Relaxed structures from a DFT study of gaseous SnMe2Et; name: ethyldimethyltin

They can include metastable forms and fragments. An ion may have rearranged or come apart. Learned potentials proposed many of the starting structures.

The neutral form of SnMe2Et (4 C, 11 H and 1 Sn atoms, doublet), relaxed in ωB97X-D3(BJ):
16
pbc="F F F"
Sn -0.179 -0.836 -0.939
C -1.628 -1.466 0.526
H -2.593 -1.695 0.05
H -1.281 -2.358 1.067
H -1.784 -0.651 1.252
C -0.911 0.999 -1.797
H -1.1 1.725 -0.989
H -1.852 0.831 -2.34
H -0.176 1.431 -2.492
C 1.405 0.714 1.181
C 1.645 -0.367 0.121
H 0.659 0.393 1.927
H 2.33 0.962 1.731
H 1.034 1.649 0.731
H 2.029 -1.292 0.582
H 2.401 -0.04 -0.611

The cation of SnMe2Et (4 C, 11 H and 1 Sn atoms, charge +1, singlet), relaxed in ωB97X-D3(BJ):
16
pbc="F F F"
Sn -0.501 -0.369 -0.171
C -1.625 -2.143 -0.167
H -2.699 -1.911 -0.217
H -1.357 -2.723 -1.066
H -1.404 -2.746 0.724
C -1.125 1.219 -1.394
H -0.296 1.914 -1.585
H -1.93 1.762 -0.871
H -1.529 0.835 -2.342
C 1.969 1.162 0.833
C 1.228 -0.165 1.022
H 1.337 2.027 1.085
H 2.85 1.196 1.492
H 2.326 1.29 -0.2
H 0.892 -0.311 2.064
H 1.863 -1.038 0.792

The anion of SnMe2Et (4 C, 11 H and 1 Sn atoms, charge -1, singlet), relaxed in ωB97X-D3(BJ):
16
pbc="F F F"
Sn 0.788 -0.407 1.027
C 2.339 -0.469 -0.572
H 3.283 -0.008 -0.228
H 2.564 -1.509 -0.87
H 1.991 0.08 -1.466
C 0.426 1.78 0.777
H 1.297 2.363 1.127
H 0.258 2.018 -0.29
H -0.454 2.118 1.352
C -2.256 -0.706 0.228
C -0.868 -0.964 -0.361
H -2.403 -1.275 1.164
H -2.382 0.361 0.488
H -3.094 -0.974 -0.45
H -0.73 -0.378 -1.289
H -0.762 -2.03 -0.638
